Relaxed structures from a DFT study of Ga at the coincidence interface of Cu(111) with Ru(0001)

They can include metastable forms and reference structures, such as a clean host or a free molecule. Learned potentials proposed many of the starting structures, and made any amorphous part.

A periodic cell (Cu90GaRu48), relaxed in r2SCAN with the first 25 atoms held:
139
Lattice="8.8487 2.1895 0 -6.3205 6.5684 0 0 0 23.3596" pbc="T T T"
Ru 1.865 1.82 19.224
Ru -0.64 2.51 19.224
Ru 6.286 2.876 19.211
Ru 3.736 3.631 19.201
Ru 1.248 4.398 19.211
Ru -1.245 5.075 19.206
Ru 5.706 5.415 19.201
Ru -3.764 5.81 19.211
Ru 3.176 6.228 19.201
Ru -6.305 6.564 19.224
Ru 0.625 6.946 19.206
Ru -1.931 7.631 19.206
Cu 0.414 1.442 21.442
Cu 3.009 1.428 21.478
Cu 5.542 1.465 21.459
Cu 1.751 3.516 21.503
Cu -0.872 3.696 21.478
Cu 6.797 3.752 21.503
Cu 0.398 5.747 21.459
Cu -4.779 5.815 21.503
Cu -2.171 5.871 21.459
Cu 1.633 7.959 21.478
Cu 4.341 3.645 21.597
Cu -3.459 3.742 21.597
Cu 2.886 5.696 21.597
Cu 1.687 0.737 0.175
Cu -2.117 2.924 0.221
Cu 0.398 2.897 0.175
Cu 2.967 2.902 0.221
Cu 5.527 2.895 0.232
Cu 8.022 2.89 0.176
Cu -3.391 5.143 0.232
Cu -0.874 5.103 0.191
Cu 1.648 5.055 0.234
Cu -2.088 7.303 0.191
Cu 0.425 7.255 0.191
Cu 2.935 7.267 0.221
Cu 4.211 5.094 0.28
Cu -0.842 2.165 2.259
Cu 1.682 2.184 2.259
Cu 4.227 2.182 2.272
Cu 6.766 2.162 2.266
Cu -2.112 4.369 2.274
Cu 0.403 4.355 2.267
Cu 2.944 4.362 2.294
Cu 5.488 4.359 2.293
Cu 1.691 6.545 2.274
Cu -5.883 6.558 2.259
Cu -3.364 6.579 2.266
Cu -0.838 6.554 2.259
Cu 4.22 6.563 2.294
Cu 0.433 1.448 4.329
Cu 5.494 1.447 4.321
Cu 2.957 1.459 4.328
Cu -3.359 3.633 4.344
Cu -0.839 3.626 4.331
Cu 1.684 3.638 4.337
Cu 4.221 3.638 4.343
Cu 6.758 3.626 4.336
Cu -4.616 5.836 4.335
Cu -2.097 5.83 4.322
Cu 0.43 5.822 4.322
Cu 2.963 5.829 4.344
Cu 1.71 8.014 4.328
Cu 1.709 0.73 6.404
Cu -2.091 2.887 6.401
Cu 0.43 2.906 6.405
Cu 2.951 2.923 6.398
Cu 5.49 2.905 6.391
Cu 8.036 2.903 6.403
Cu -3.343 5.092 6.392
Cu -0.827 5.09 6.373
Cu 1.704 5.107 6.393
Cu 4.231 5.098 6.409
Cu -2.09 7.295 6.371
Cu 0.452 7.29 6.371
Cu 2.99 7.296 6.399
Cu 4.189 2.191 8.432
Cu 6.744 2.182 8.436
Cu -2.066 4.323 8.44
Cu 0.457 4.394 8.443
Cu -3.33 6.535 8.437
Cu -0.814 6.56 8.39
Cu 1.745 6.597 8.438
Cu -0.826 2.164 8.487
Cu 1.699 2.196 8.483
Cu 2.967 4.397 8.477
Cu 5.48 4.352 8.477
Cu 4.265 6.549 8.477
Cu -5.852 6.561 8.485
Cu 5.378 1.444 10.428
Cu -1.986 5.731 10.437
Cu 0.511 5.959 10.444
Cu 2.937 1.317 10.521
Cu -0.685 3.673 10.535
Cu 1.627 8.128 10.529
Ga 0.446 1.451 10.633
Cu -3.286 3.594 10.572
Cu 4.158 3.615 10.568
Cu 1.753 3.705 10.554
Cu 6.678 3.653 10.553
Cu -4.562 5.754 10.554
Cu 2.996 5.906 10.575
Ru 3.398 2.193 12.827
Ru 0.824 2.895 12.821
Ru 7.804 3.239 12.821
Ru -1.723 3.631 12.827
Ru 5.292 4 12.828
Ru 2.736 4.692 12.828
Ru 0.184 5.409 12.835
Ru -2.346 6.213 12.836
Ru 4.609 6.555 12.829
Ru -4.84 6.922 12.822
Ru 2.112 7.23 12.826
Ru -0.382 8 12.836
Ru 1.896 1.807 14.94
Ru -0.643 2.53 14.941
Ru 6.316 2.898 14.939
Ru 1.263 4.355 14.943
Ru -1.278 5.083 14.92
Ru -3.8 5.814 14.945
Ru 0.634 6.904 14.92
Ru -1.899 7.648 14.918
Ru 2.527 8.728 14.942
Ru 3.789 3.634 14.958
Ru 5.676 5.448 14.96
Ru 3.162 6.175 14.963
Ru 3.364 2.166 17.099
Ru 0.834 2.902 17.097
Ru 7.788 3.257 17.099
Ru -1.688 3.627 17.099
Ru 5.258 3.984 17.117
Ru 2.728 4.73 17.117
Ru 0.2 5.459 17.075
Ru -2.313 6.185 17.078
Ru 4.639 6.548 17.119
Ru -4.845 6.913 17.1
Ru 2.099 7.28 17.099
Ru -0.429 7.999 17.078

A periodic cell (Cu90GaRu48), relaxed in r2SCAN with the first 25 atoms held:
139
Lattice="8.8487 2.1895 0 -6.3205 6.5684 0 0 0 23.3596" pbc="T T T"
Ru 1.865 1.82 19.224
Ru -0.64 2.51 19.224
Ru 6.286 2.876 19.211
Ru 3.736 3.631 19.201
Ru 1.248 4.398 19.211
Ru -1.245 5.075 19.206
Ru 5.706 5.415 19.201
Ru -3.764 5.81 19.211
Ru 3.176 6.228 19.201
Ru -6.305 6.564 19.224
Ru 0.625 6.946 19.206
Ru -1.931 7.631 19.206
Cu 0.414 1.442 21.442
Cu 3.009 1.428 21.478
Cu 5.542 1.465 21.459
Cu 1.751 3.516 21.503
Cu -0.872 3.696 21.478
Cu 6.797 3.752 21.503
Cu 0.398 5.747 21.459
Cu -4.779 5.815 21.503
Cu -2.171 5.871 21.459
Cu 1.633 7.959 21.478
Cu 4.341 3.645 21.597
Cu -3.459 3.742 21.597
Cu 2.886 5.696 21.597
Cu 1.685 0.738 0.176
Cu -2.117 2.924 0.221
Cu 0.396 2.898 0.175
Cu 2.966 2.903 0.22
Cu 5.526 2.896 0.232
Cu 8.02 2.891 0.177
Cu -3.392 5.145 0.231
Cu -0.874 5.104 0.19
Cu 1.646 5.056 0.232
Cu -2.09 7.305 0.189
Cu 0.424 7.257 0.19
Cu 2.934 7.269 0.22
Cu 4.211 5.095 0.278
Cu -0.843 2.168 2.26
Cu 1.679 2.186 2.258
Cu 4.224 2.184 2.27
Cu 6.763 2.165 2.267
Cu -2.114 4.372 2.271
Cu 0.401 4.359 2.266
Cu 2.943 4.364 2.289
Cu 5.487 4.361 2.292
Cu 1.689 6.548 2.272
Cu -5.886 6.559 2.26
Cu -3.366 6.581 2.264
Cu -0.84 6.558 2.255
Cu 4.218 6.565 2.291
Cu 0.431 1.45 4.334
Cu 2.953 1.46 4.324
Cu 5.489 1.451 4.319
Cu -3.359 3.637 4.341
Cu -0.84 3.632 4.329
Cu 1.682 3.643 4.332
Cu 4.22 3.641 4.339
Cu 6.758 3.63 4.338
Cu -4.617 5.838 4.333
Cu -2.098 5.833 4.318
Cu 0.427 5.83 4.318
Cu 2.961 5.833 4.34
Cu 1.706 8.018 4.329
Cu 1.705 0.731 6.406
Cu -2.091 2.892 6.401
Cu 0.421 2.908 6.404
Cu 2.945 2.917 6.385
Cu 5.491 2.905 6.389
Cu 8.031 2.908 6.412
Cu -3.344 5.098 6.389
Cu -0.83 5.097 6.371
Cu 1.69 5.118 6.383
Cu 4.236 5.107 6.399
Cu -2.098 7.296 6.368
Cu 0.443 7.299 6.372
Cu 2.986 7.309 6.395
Cu 4.192 2.18 8.43
Cu -2.072 4.33 8.437
Cu -3.342 6.546 8.444
Cu -0.821 6.566 8.388
Cu 1.73 6.621 8.439
Cu -0.828 2.165 8.502
Cu 1.678 2.184 8.496
Cu 6.747 2.191 8.452
Cu 0.432 4.391 8.453
Ga 2.959 4.404 8.492
Cu 5.494 4.356 8.481
Cu -5.858 6.575 8.499
Cu 4.267 6.571 8.479
Cu 5.373 1.451 10.432
Cu -1.997 5.736 10.433
Cu 2.91 1.324 10.532
Cu -0.693 3.655 10.54
Cu 0.497 5.973 10.451
Cu 1.645 8.146 10.538
Cu 0.44 1.459 10.599
Cu -3.286 3.604 10.58
Cu 4.16 3.613 10.588
Cu 1.739 3.69 10.576
Cu 6.692 3.661 10.562
Cu -4.585 5.77 10.557
Cu 2.987 5.916 10.596
Ru 1.471 0.363 12.815
Ru 3.394 2.189 12.829
Ru 0.82 2.879 12.82
Ru 7.819 3.244 12.813
Ru -1.719 3.628 12.831
Ru 5.295 4.001 12.833
Ru 2.739 4.688 12.835
Ru 0.185 5.404 12.835
Ru -2.345 6.213 12.835
Ru 4.607 6.556 12.831
Ru 2.111 7.235 12.829
Ru -0.38 8 12.837
Ru 1.894 1.806 14.942
Ru -0.642 2.528 14.943
Ru 6.318 2.897 14.939
Ru 1.261 4.353 14.941
Ru -1.278 5.083 14.921
Ru -3.799 5.815 14.94
Ru 0.633 6.903 14.922
Ru -1.897 7.647 14.919
Ru 2.528 8.729 14.942
Ru 3.791 3.632 14.96
Ru 5.676 5.448 14.961
Ru 3.162 6.175 14.963
Ru 3.365 2.166 17.099
Ru 0.834 2.902 17.098
Ru 7.788 3.257 17.099
Ru -1.688 3.627 17.099
Ru 5.259 3.983 17.117
Ru 2.728 4.729 17.117
Ru 0.2 5.458 17.076
Ru -2.315 6.184 17.078
Ru 4.64 6.549 17.118
Ru -4.845 6.913 17.099
Ru 2.1 7.279 17.099
Ru -0.429 7.999 17.079

A periodic cell (Cu90GaRu48), relaxed in r2SCAN with the first 25 atoms held:
139
Lattice="8.8487 2.1895 0 -6.3205 6.5684 0 0 0 23.3596" pbc="T T T"
Ru 1.865 1.82 19.224
Ru -0.64 2.51 19.224
Ru 6.286 2.876 19.211
Ru 3.736 3.631 19.201
Ru 1.248 4.398 19.211
Ru -1.245 5.075 19.206
Ru 5.706 5.415 19.201
Ru -3.764 5.81 19.211
Ru 3.176 6.228 19.201
Ru -6.305 6.564 19.224
Ru 0.625 6.946 19.206
Ru -1.931 7.631 19.206
Cu 0.414 1.442 21.442
Cu 3.009 1.428 21.478
Cu 5.542 1.465 21.459
Cu 1.751 3.516 21.503
Cu -0.872 3.696 21.478
Cu 6.797 3.752 21.503
Cu 0.398 5.747 21.459
Cu -4.779 5.815 21.503
Cu -2.171 5.871 21.459
Cu 1.633 7.959 21.478
Cu 4.341 3.645 21.597
Cu -3.459 3.742 21.597
Cu 2.886 5.696 21.597
Cu 1.685 0.737 0.175
Cu -2.118 2.923 0.221
Cu 0.396 2.896 0.175
Cu 2.965 2.902 0.222
Cu 5.527 2.895 0.232
Cu 8.021 2.89 0.175
Cu -3.392 5.144 0.232
Cu -0.875 5.102 0.189
Cu 1.647 5.054 0.233
Cu -2.09 7.304 0.189
Cu 0.425 7.255 0.189
Cu 2.934 7.267 0.221
Cu 4.21 5.094 0.28
Cu -0.844 2.164 2.257
Cu 1.679 2.184 2.258
Cu 4.225 2.183 2.27
Cu 6.764 2.161 2.263
Cu -2.116 4.369 2.271
Cu 0.4 4.355 2.265
Cu 2.942 4.362 2.295
Cu 5.486 4.358 2.294
Cu 1.69 6.544 2.272
Cu -5.885 6.558 2.258
Cu -3.365 6.58 2.265
Cu -0.84 6.554 2.252
Cu 4.218 6.564 2.295
Cu 0.431 1.448 4.332
Cu 5.492 1.446 4.314
Cu 2.953 1.463 4.324
Cu -3.361 3.632 4.346
Cu -0.844 3.624 4.326
Cu 1.679 3.64 4.337
Cu 4.218 3.639 4.345
Cu 6.757 3.622 4.335
Cu -4.615 5.839 4.335
Cu -2.098 5.829 4.315
Cu 0.428 5.823 4.317
Cu 2.962 5.83 4.346
Cu 1.712 8.014 4.324
Cu 1.705 0.733 6.404
Cu -2.094 2.881 6.401
Cu 0.424 2.906 6.406
Cu 2.942 2.924 6.4
Cu 5.485 2.909 6.389
Cu 8.034 2.901 6.404
Cu -3.351 5.089 6.389
Cu -0.83 5.08 6.361
Cu 1.704 5.106 6.393
Cu 4.227 5.098 6.414
Cu -2.105 7.298 6.358
Cu 0.455 7.297 6.359
Cu 2.99 7.3 6.401
Cu 4.173 2.203 8.437
Cu -2.078 4.306 8.444
Cu -3.361 6.537 8.449
Ga -0.819 6.56 8.399
Cu 1.756 6.599 8.444
Cu -0.824 2.16 8.495
Cu 1.687 2.191 8.492
Cu 6.754 2.2 8.451
Cu 0.461 4.37 8.458
Cu 2.961 4.396 8.483
Cu 5.475 4.35 8.482
Cu 4.259 6.547 8.482
Cu -5.858 6.569 8.493
Cu 2.9 1.327 10.533
Cu 5.362 1.462 10.45
Cu -0.685 3.641 10.546
Cu -2.004 5.713 10.456
Cu 0.521 5.959 10.466
Cu 1.644 8.145 10.541
Cu 0.441 1.45 10.592
Cu -3.297 3.593 10.578
Cu 4.157 3.621 10.573
Cu 1.75 3.682 10.558
Cu 6.695 3.664 10.557
Cu -4.59 5.762 10.556
Cu 2.992 5.899 10.58
Ru 3.396 2.189 12.827
Ru 0.822 2.88 12.813
Ru 7.818 3.245 12.813
Ru -1.72 3.632 12.828
Ru 5.295 4.001 12.829
Ru 2.736 4.688 12.83
Ru 0.183 5.405 12.844
Ru -2.346 6.216 12.844
Ru 4.607 6.556 12.83
Ru -4.849 6.931 12.814
Ru 2.111 7.233 12.827
Ru -0.377 7.999 12.843
Ru 1.894 1.807 14.939
Ru -0.641 2.529 14.939
Ru 6.318 2.898 14.938
Ru 1.262 4.353 14.941
Ru -1.279 5.083 14.925
Ru -3.801 5.815 14.941
Ru 0.634 6.902 14.926
Ru -1.897 7.649 14.923
Ru 2.528 8.729 14.94
Ru 3.79 3.634 14.958
Ru 5.676 5.447 14.959
Ru 3.162 6.174 14.962
Ru 3.364 2.167 17.099
Ru 0.834 2.902 17.098
Ru 7.788 3.257 17.099
Ru -1.688 3.626 17.098
Ru 5.258 3.984 17.117
Ru 2.728 4.73 17.116
Ru 0.2 5.458 17.077
Ru -2.315 6.184 17.08
Ru 4.639 6.548 17.118
Ru -4.845 6.914 17.099
Ru 2.101 7.28 17.099
Ru -0.428 8 17.079

A slab (Cu90GaRu48), relaxed in r2SCAN with the first 25 atoms held:
139
Lattice="8.8487 2.1895 0 -6.3205 6.5684 0 0 0 34.05" pbc="T T F"
Ru 1.866 1.82 12.896
Ru -0.639 2.51 12.896
Ru 6.286 2.876 12.884
Ru 3.737 3.631 12.874
Ru 1.248 4.398 12.884
Ru -1.245 5.075 12.879
Ru 5.706 5.415 12.874
Ru -3.764 5.81 12.884
Ru 3.176 6.228 12.874
Ru -6.305 6.564 12.896
Ru 0.625 6.947 12.879
Ru -1.93 7.631 12.879
Cu 0.414 1.442 15.114
Cu 5.542 1.466 15.132
Cu 0.399 5.747 15.132
Cu -2.17 5.871 15.132
Cu 3.009 1.429 15.15
Cu 1.751 3.516 15.176
Cu -0.872 3.696 15.15
Cu 6.798 3.752 15.176
Cu -4.779 5.815 15.176
Cu 1.633 7.959 15.15
Cu 4.342 3.646 15.269
Cu -3.458 3.742 15.269
Cu 2.887 5.697 15.269
Ru 3.357 2.174 6.51
Ru 0.828 2.9 6.51
Ru 7.785 3.263 6.51
Ru -1.699 3.627 6.51
Ru 5.255 3.995 6.512
Ru 2.727 4.726 6.512
Ru 0.199 5.455 6.506
Ru -2.329 6.186 6.506
Ru 4.625 6.549 6.512
Ru -4.855 6.918 6.51
Ru 2.099 7.281 6.509
Ru -0.432 8.01 6.507
Ru 1.885 1.808 8.614
Ru -0.642 2.535 8.614
Ru 6.309 2.902 8.608
Ru 3.781 3.633 8.606
Ru 1.256 4.361 8.608
Ru -1.274 5.088 8.601
Ru 5.677 5.453 8.606
Ru -3.802 5.819 8.607
Ru 3.152 6.186 8.605
Ru 0.624 6.917 8.6
Ru -1.908 7.647 8.601
Ru 2.52 8.741 8.614
Ru 3.361 2.171 10.776
Ru 0.833 2.907 10.781
Ru 7.785 3.262 10.782
Ru -1.691 3.63 10.776
Ru 5.255 3.99 10.789
Ru 2.728 4.734 10.788
Ru 0.201 5.462 10.754
Ru -2.318 6.185 10.754
Ru 4.636 6.55 10.788
Ru -4.848 6.915 10.781
Ru 2.1 7.283 10.775
Ru -0.432 8.005 10.754
Cu 1.68 0.728 17.214
Cu 0.391 2.888 17.213
Cu 8.014 2.882 17.213
Cu -0.879 5.094 17.23
Cu 0.419 7.247 17.228
Cu -2.094 7.294 17.229
Cu -2.123 2.915 17.258
Cu 2.961 2.892 17.258
Cu 5.52 2.886 17.269
Cu 1.643 5.046 17.27
Cu -3.396 5.134 17.272
Cu 4.205 5.085 17.315
Cu 2.928 7.259 17.258
Cu 6.749 2.148 19.31
Cu -0.856 2.152 19.3
Cu 1.67 2.168 19.3
Cu 4.214 2.166 19.316
Cu 0.391 4.341 19.311
Cu 2.931 4.346 19.333
Cu 5.474 4.344 19.332
Cu -2.125 4.354 19.316
Cu -5.901 6.541 19.299
Cu -0.852 6.54 19.304
Cu 1.674 6.529 19.316
Cu 4.204 6.546 19.333
Cu -3.378 6.562 19.311
Cu 0.407 1.423 21.367
Cu 2.936 1.429 21.375
Cu 5.468 1.422 21.377
Cu -3.384 3.609 21.386
Cu -0.862 3.607 21.378
Cu 1.665 3.61 21.382
Cu 4.2 3.61 21.388
Cu 6.729 3.607 21.38
Cu -4.646 5.806 21.377
Cu -2.12 5.804 21.375
Cu 0.405 5.799 21.379
Cu 2.935 5.799 21.386
Cu 1.676 7.989 21.375
Cu 1.669 0.693 23.434
Cu -2.125 2.876 23.449
Cu 0.401 2.877 23.444
Cu 2.931 2.879 23.449
Cu 7.988 2.879 23.439
Cu -3.386 5.067 23.438
Cu -0.86 5.068 23.444
Cu 1.667 5.066 23.448
Cu 4.195 5.065 23.448
Cu -2.121 7.259 23.438
Cu 0.406 7.257 23.445
Cu 2.931 7.257 23.439
Cu 5.461 2.878 23.453
Cu -0.862 2.138 25.507
Cu 1.664 2.142 25.501
Cu 4.191 2.137 25.506
Cu 6.728 2.142 25.505
Cu -2.128 4.331 25.501
Cu 0.4 4.33 25.502
Cu 2.931 4.334 25.509
Cu 5.454 4.335 25.509
Cu -5.915 6.519 25.491
Cu -3.396 6.519 25.49
Cu -0.868 6.521 25.505
Cu 1.666 6.521 25.502
Cu 4.193 6.527 25.495
Cu 5.46 1.408 27.542
Cu -0.861 3.593 27.542
Cu 1.664 3.601 27.543
Cu 4.191 3.593 27.545
Cu 6.717 3.599 27.544
Cu 0.395 5.785 27.541
Cu 0.399 1.408 27.556
Cu 2.928 1.409 27.555
Cu -3.391 3.596 27.558
Cu -2.128 5.786 27.555
Cu 2.927 5.786 27.558
Cu 1.662 7.975 27.555
Ga -4.658 5.785 27.753

A slab (Cu91GaRu48), relaxed in r2SCAN with the first 25 atoms held:
140
Lattice="8.8487 2.1895 0 -6.3205 6.5684 0 0 0 34.05" pbc="T T F"
Ru 1.866 1.82 12.896
Ru -0.639 2.51 12.896
Ru 6.286 2.876 12.884
Ru 3.737 3.631 12.874
Ru 1.248 4.398 12.884
Ru -1.245 5.075 12.879
Ru 5.706 5.415 12.874
Ru -3.764 5.81 12.884
Ru 3.176 6.228 12.874
Ru -6.305 6.564 12.896
Ru 0.625 6.947 12.879
Ru -1.93 7.631 12.879
Cu 0.414 1.442 15.114
Cu 5.542 1.466 15.132
Cu 0.399 5.747 15.132
Cu -2.17 5.871 15.132
Cu 3.009 1.429 15.15
Cu 1.751 3.516 15.176
Cu -0.872 3.696 15.15
Cu 6.798 3.752 15.176
Cu -4.779 5.815 15.176
Cu 1.633 7.959 15.15
Cu 4.342 3.646 15.269
Cu -3.458 3.742 15.269
Cu 2.887 5.697 15.269
Ga 2.52 8.736 4.511
Ru 3.363 2.173 6.508
Ru 0.831 2.909 6.512
Ru 7.746 3.306 6.48
Ru -1.703 3.629 6.507
Ru 5.255 4 6.511
Ru 2.725 4.723 6.511
Ru 0.201 5.449 6.505
Ru -2.325 6.189 6.505
Ru 4.631 6.544 6.513
Ru -4.799 6.932 6.479
Ru 2.082 7.223 6.479
Ru -0.441 8.008 6.508
Ru 1.888 1.808 8.618
Ru -0.645 2.535 8.618
Ru 6.309 2.904 8.612
Ru 3.781 3.632 8.603
Ru 1.256 4.361 8.599
Ru -1.274 5.088 8.597
Ru 5.677 5.454 8.597
Ru -3.801 5.82 8.611
Ru 3.152 6.185 8.611
Ru 0.625 6.915 8.604
Ru -1.909 7.647 8.592
Ru 2.52 8.741 8.603
Ru 3.363 2.171 10.778
Ru 0.833 2.907 10.78
Ru 7.788 3.259 10.776
Ru -1.692 3.631 10.778
Ru 5.254 3.99 10.79
Ru 2.728 4.733 10.79
Ru 0.201 5.461 10.755
Ru -2.317 6.186 10.755
Ru 4.636 6.55 10.787
Ru -4.851 6.915 10.774
Ru 2.101 7.287 10.77
Ru -0.432 8.005 10.752
Cu 1.682 0.729 17.213
Cu 0.393 2.889 17.214
Cu 8.015 2.883 17.212
Cu -0.877 5.095 17.229
Cu 0.42 7.248 17.23
Cu -2.093 7.295 17.228
Cu -2.122 2.916 17.258
Cu 2.962 2.893 17.258
Cu 5.521 2.888 17.271
Cu 1.644 5.047 17.269
Cu -3.395 5.135 17.272
Cu 4.206 5.086 17.315
Cu 2.929 7.259 17.257
Cu 6.75 2.149 19.31
Cu -0.855 2.153 19.299
Cu 1.67 2.17 19.299
Cu 4.213 2.167 19.316
Cu 0.392 4.344 19.31
Cu 2.933 4.349 19.332
Cu 5.475 4.347 19.333
Cu -2.125 4.357 19.316
Cu -5.899 6.543 19.299
Cu -0.853 6.541 19.304
Cu 1.676 6.531 19.315
Cu 4.205 6.549 19.333
Cu -3.378 6.564 19.31
Cu 0.408 1.426 21.369
Cu 2.936 1.433 21.376
Cu 5.468 1.426 21.375
Cu -3.384 3.616 21.387
Cu -0.861 3.611 21.375
Cu 1.666 3.615 21.379
Cu 4.201 3.616 21.387
Cu 6.732 3.61 21.379
Cu -4.645 5.811 21.379
Cu -2.121 5.808 21.376
Cu 0.406 5.803 21.375
Cu 2.937 5.805 21.387
Cu 1.679 7.992 21.375
Cu 1.67 0.697 23.44
Cu -2.123 2.883 23.445
Cu 0.404 2.883 23.44
Cu 2.932 2.886 23.444
Cu 5.463 2.883 23.444
Cu 7.992 2.883 23.441
Cu -3.387 5.075 23.444
Cu -0.86 5.073 23.439
Cu 1.668 5.074 23.443
Cu 4.198 5.074 23.449
Cu -2.123 7.265 23.439
Cu 0.406 7.263 23.44
Cu 2.935 7.264 23.444
Cu -0.862 2.146 25.5
Cu 1.666 2.147 25.5
Cu 4.195 2.147 25.5
Cu 6.724 2.146 25.499
Cu -2.126 4.336 25.5
Cu 0.402 4.336 25.498
Cu 2.93 4.336 25.502
Cu 5.459 4.335 25.502
Cu -5.917 6.526 25.5
Cu -3.39 6.527 25.499
Cu -0.861 6.526 25.497
Cu 1.667 6.526 25.5
Cu 4.196 6.526 25.503
Cu 0.402 1.414 27.542
Cu 2.931 1.414 27.541
Cu 5.459 1.414 27.541
Cu -3.389 3.603 27.544
Cu -0.862 3.603 27.542
Cu 1.666 3.603 27.542
Cu 4.195 3.603 27.543
Cu 6.723 3.603 27.543
Cu -4.653 5.793 27.542
Cu -2.125 5.793 27.54
Cu 0.402 5.793 27.54
Cu 2.931 5.793 27.543
Cu 1.667 7.982 27.542

A slab (Cu91GaRu48), relaxed in r2SCAN with the first 25 atoms held:
140
Lattice="8.8487 2.1895 0 -6.3205 6.5684 0 0 0 34.05" pbc="T T F"
Ru 1.866 1.82 12.896
Ru -0.639 2.51 12.896
Ru 6.286 2.876 12.884
Ru 3.737 3.631 12.874
Ru 1.248 4.398 12.884
Ru -1.245 5.075 12.879
Ru 5.706 5.415 12.874
Ru -3.764 5.81 12.884
Ru 3.176 6.228 12.874
Ru -6.305 6.564 12.896
Ru 0.625 6.947 12.879
Ru -1.93 7.631 12.879
Cu 0.414 1.442 15.114
Cu 5.542 1.466 15.132
Cu 0.399 5.747 15.132
Cu -2.17 5.871 15.132
Cu 3.009 1.429 15.15
Cu 1.751 3.516 15.176
Cu -0.872 3.696 15.15
Cu 6.798 3.752 15.176
Cu -4.779 5.815 15.176
Cu 1.633 7.959 15.15
Cu 4.342 3.646 15.269
Cu -3.458 3.742 15.269
Cu 2.887 5.697 15.269
Ga 0.412 1.44 4.46
Ru 3.361 2.175 6.506
Ru 0.839 2.938 6.476
Ru 7.749 3.255 6.477
Ru -1.7 3.63 6.507
Ru 5.251 3.995 6.513
Ru 2.73 4.73 6.513
Ru 0.199 5.458 6.507
Ru -2.325 6.184 6.508
Ru 4.627 6.546 6.513
Ru -4.829 6.889 6.476
Ru 2.098 7.277 6.507
Ru -0.435 8.008 6.508
Ru 1.885 1.808 8.619
Ru -0.643 2.535 8.62
Ru 6.313 2.903 8.612
Ru 3.781 3.632 8.602
Ru 1.254 4.357 8.612
Ru -1.274 5.088 8.596
Ru 5.678 5.453 8.602
Ru -3.805 5.822 8.612
Ru 3.152 6.186 8.601
Ru 0.625 6.917 8.596
Ru -1.908 7.647 8.596
Ru 2.52 8.74 8.62
Ru 3.36 2.171 10.777
Ru 0.832 2.905 10.775
Ru 7.787 3.263 10.775
Ru -1.691 3.63 10.777
Ru 5.254 3.99 10.788
Ru 2.729 4.734 10.787
Ru 0.201 5.462 10.753
Ru -2.318 6.185 10.752
Ru 4.636 6.549 10.787
Ru -4.849 6.917 10.775
Ru 2.1 7.284 10.777
Ru -0.433 8.005 10.754
Cu 1.682 0.729 17.213
Cu 0.393 2.889 17.213
Cu 8.016 2.883 17.213
Cu -0.877 5.095 17.23
Cu 0.42 7.249 17.229
Cu -2.094 7.295 17.229
Cu -2.122 2.916 17.258
Cu 2.962 2.894 17.258
Cu 5.521 2.888 17.27
Cu 1.644 5.047 17.27
Cu -3.395 5.136 17.271
Cu 4.206 5.087 17.315
Cu 2.929 7.26 17.258
Cu 6.75 2.149 19.31
Cu -0.855 2.154 19.299
Cu 1.67 2.17 19.299
Cu 4.213 2.168 19.316
Cu 0.392 4.344 19.31
Cu 2.933 4.349 19.333
Cu 5.475 4.348 19.333
Cu -2.125 4.357 19.316
Cu -5.899 6.544 19.299
Cu -0.852 6.542 19.304
Cu 1.676 6.531 19.315
Cu 4.205 6.55 19.333
Cu -3.378 6.564 19.311
Cu 0.409 1.426 21.369
Cu 2.936 1.433 21.376
Cu 5.468 1.426 21.375
Cu -3.384 3.616 21.388
Cu -0.861 3.612 21.375
Cu 1.666 3.616 21.379
Cu 4.201 3.616 21.387
Cu 6.732 3.611 21.379
Cu -4.645 5.811 21.38
Cu -2.12 5.809 21.376
Cu 0.406 5.803 21.375
Cu 2.937 5.806 21.387
Cu 1.679 7.993 21.375
Cu 1.67 0.697 23.44
Cu -2.123 2.883 23.445
Cu 0.404 2.884 23.44
Cu 2.932 2.886 23.444
Cu 5.463 2.884 23.444
Cu 7.992 2.884 23.441
Cu -3.386 5.076 23.444
Cu -0.86 5.073 23.44
Cu 1.668 5.074 23.444
Cu 4.198 5.075 23.449
Cu -2.123 7.265 23.44
Cu 0.406 7.263 23.44
Cu 2.935 7.265 23.445
Cu -0.861 2.146 25.5
Cu 1.666 2.148 25.5
Cu 4.195 2.147 25.5
Cu 6.724 2.147 25.499
Cu -2.126 4.337 25.5
Cu 0.402 4.336 25.499
Cu 2.93 4.337 25.502
Cu 5.459 4.336 25.503
Cu -5.917 6.527 25.5
Cu -3.39 6.527 25.499
Cu -0.862 6.526 25.497
Cu 1.667 6.526 25.5
Cu 4.196 6.527 25.503
Cu 0.402 1.415 27.543
Cu 2.931 1.415 27.541
Cu 5.459 1.414 27.541
Cu -3.389 3.604 27.544
Cu -0.862 3.604 27.542
Cu 1.666 3.604 27.542
Cu 4.195 3.604 27.544
Cu 6.723 3.603 27.543
Cu -4.653 5.794 27.543
Cu -2.125 5.794 27.541
Cu 0.402 5.793 27.541
Cu 2.931 5.794 27.544
Cu 1.667 7.983 27.542
